Relaxed structures: Fm-3m NbN(100) on Pnma TcP3(100)

5 cells of NbN(100) on 3 of TcP3(100), with [011] along [010]; the film is strained by −0.3% and −1.2% in the plane and +0.5% along its normal. The learned potential PET-MAD placed the film on the substrate, for up to three pairs of terminations. DFT then relaxed up to 6 Å on each side of the interface, with the rest of the substrate held and the rest of the film rigid, and the same atoms of each slab alone.

The interface (30 N, 30 Nb, 54 P and 18 Tc atoms), relaxed in r2SCAN+rVV10:
132
Lattice="3.1055 0 0 0 15.388 0 0 0 50.4" pbc="T T F"
P 2.317 2.448 7.684
P 2.317 7.577 7.684
P 2.317 12.707 7.684
Tc 0.767 0.881 8.586
Tc 0.767 6.011 8.586
Tc 0.767 11.14 8.586
P 2.319 4.252 8.901
P 2.319 9.382 8.901
P 2.319 14.511 8.901
P 0.775 1.855 10.573
P 0.775 6.985 10.573
P 0.775 12.114 10.573
P 2.326 3.37 10.946
P 2.326 8.499 10.946
P 2.326 13.628 10.946
P 0.776 0.92 12.573
P 0.776 6.05 12.573
P 0.776 11.179 12.573
Tc 2.329 4.364 13.063
Tc 2.329 9.493 13.063
Tc 2.329 14.622 13.063
P 0.776 2.677 13.929
P 0.776 7.806 13.929
P 0.776 12.936 13.929
P 2.329 0.113 15.259
P 2.329 5.242 15.259
P 2.329 10.371 15.259
Tc 0.776 1.799 16.124
Tc 0.776 6.928 16.124
Tc 0.776 12.058 16.124
P 2.329 3.485 16.614
P 2.329 8.614 16.614
P 2.329 13.744 16.614
P 0.776 0.754 18.238
P 0.776 5.883 18.238
P 0.776 11.012 18.238
P 2.329 4.376 18.622
P 2.329 9.505 18.622
P 2.329 14.634 18.622
P 0.776 1.644 20.245
P 0.776 6.774 20.245
P 0.776 11.903 20.245
Tc 2.329 3.33 20.735
Tc 2.329 8.46 20.735
Tc 2.329 13.589 20.735
P 0.776 5.017 21.6
P 0.776 10.146 21.6
P 0.776 15.275 21.6
P 2.329 2.452 22.93
P 2.329 7.582 22.93
P 2.329 12.711 22.93
Tc 0.776 0.766 23.796
Tc 0.776 5.895 23.796
Tc 0.776 11.024 23.796
P 2.329 4.2 24.297
P 2.329 9.34 24.27
P 2.329 14.479 24.305
P 0.776 1.766 25.941
P 0.777 6.902 25.91
P 0.776 12.096 25.855
P 2.329 3.289 26.325
P 2.329 8.418 26.257
P 2.329 13.59 26.341
P 0.777 11.112 27.777
P 0.776 0.786 27.961
P 0.777 6.023 27.978
Tc 2.33 9.431 28.223
Tc 2.329 14.48 28.447
Tc 2.329 4.343 28.459
P 0.778 7.864 29.118
P 0.776 2.656 29.212
P 0.775 12.699 29.228
Nb 0.777 4.903 30.917
N 2.328 0.493 31.249
N 2.332 6.344 31.505
N 2.33 9.684 31.49
Nb 0.774 14.42 31.541
Nb 0.78 7.968 31.603
Nb 0.775 11.417 31.594
N 2.327 12.893 31.648
Nb 0.776 1.929 31.665
N 2.329 3.577 31.776
Nb 2.332 9.629 33.541
Nb 2.329 0.482 33.565
Nb 2.33 6.658 33.597
Nb 2.335 12.602 33.704
N 0.778 14.27 33.723
N 0.779 5.113 33.788
N 0.778 2.014 33.862
Nb 2.333 3.634 33.93
N 0.778 8.167 33.898
N 0.78 11.069 33.895
N 2.322 0.39 35.839
N 2.326 12.81 35.948
Nb 0.777 4.986 36.014
N 2.332 6.556 35.953
N 2.333 9.664 36.044
Nb 0.769 1.85 36.106
N 2.327 3.427 36.119
Nb 0.781 8.076 36.127
Nb 0.779 11.261 36.1
Nb 0.767 14.327 36.14
Nb 2.337 0.42 38.25
N 0.784 1.959 38.25
Nb 2.337 3.498 38.25
N 0.784 5.037 38.25
Nb 2.337 6.575 38.25
N 0.784 8.114 38.25
Nb 2.337 9.653 38.25
N 0.784 11.192 38.25
Nb 2.337 12.731 38.25
N 0.784 14.27 38.25
N 2.337 0.42 40.418
N 2.337 3.498 40.418
N 2.337 6.576 40.418
N 2.337 9.653 40.418
N 2.337 12.731 40.418
Nb 0.784 1.959 40.617
Nb 0.784 5.037 40.617
Nb 0.784 8.114 40.617
Nb 0.784 11.192 40.617
Nb 0.784 14.27 40.617
Nb 2.343 0.419 42.542
Nb 2.343 3.496 42.542
Nb 2.343 6.574 42.542
Nb 2.343 9.651 42.542
Nb 2.343 12.729 42.542
N 0.792 1.959 42.822
N 0.792 5.036 42.822
N 0.792 8.114 42.822
N 0.792 11.191 42.822
N 0.792 14.269 42.822

The strained slab of Fm-3m NbN(100) alone (30 N and 30 Nb atoms), relaxed in r2SCAN+rVV10:
60
Lattice="3.1055 0 0 0 15.388 0 0 0 25.6" pbc="T T F"
N 2.636 0.253 7.041
N 2.636 3.331 7.041
N 2.636 6.408 7.041
N 2.637 9.486 7.043
N 2.637 12.564 7.04
Nb 1.089 1.792 7.402
Nb 1.089 4.87 7.402
Nb 1.091 7.947 7.403
Nb 1.091 11.026 7.402
Nb 1.09 14.103 7.402
Nb 2.566 0.249 9.351
Nb 2.566 3.327 9.35
Nb 2.565 6.405 9.351
Nb 2.564 9.482 9.351
Nb 2.565 12.559 9.351
N 1.015 1.788 9.532
N 1.015 4.866 9.532
N 1.014 7.943 9.533
N 1.014 11.02 9.532
N 1.015 14.098 9.531
N 2.654 0.255 11.59
N 2.654 3.332 11.589
N 2.654 6.41 11.59
N 2.654 9.488 11.591
N 2.654 12.566 11.589
Nb 1.127 1.794 11.831
Nb 1.127 4.871 11.831
Nb 1.127 7.949 11.831
Nb 1.127 11.027 11.831
Nb 1.127 14.104 11.831
Nb 2.335 0.235 13.909
N 0.782 1.774 13.909
Nb 2.335 3.313 13.909
N 0.782 4.852 13.909
Nb 2.335 6.391 13.909
N 0.782 7.929 13.909
Nb 2.335 9.468 13.909
N 0.782 11.007 13.909
Nb 2.335 12.546 13.909
N 0.782 14.085 13.909
N 2.336 0.236 16.077
N 2.336 3.313 16.077
N 2.336 6.391 16.077
N 2.336 9.468 16.077
N 2.336 12.546 16.077
Nb 0.783 1.774 16.275
Nb 0.783 4.852 16.275
Nb 0.783 7.929 16.275
Nb 0.783 11.007 16.275
Nb 0.783 14.085 16.275
Nb 2.341 0.234 18.2
Nb 2.341 3.311 18.2
Nb 2.341 6.389 18.2
Nb 2.341 9.466 18.2
Nb 2.341 12.544 18.2
N 0.79 1.774 18.48
N 0.79 4.851 18.48
N 0.79 7.929 18.48
N 0.79 11.007 18.48
N 0.79 14.084 18.48
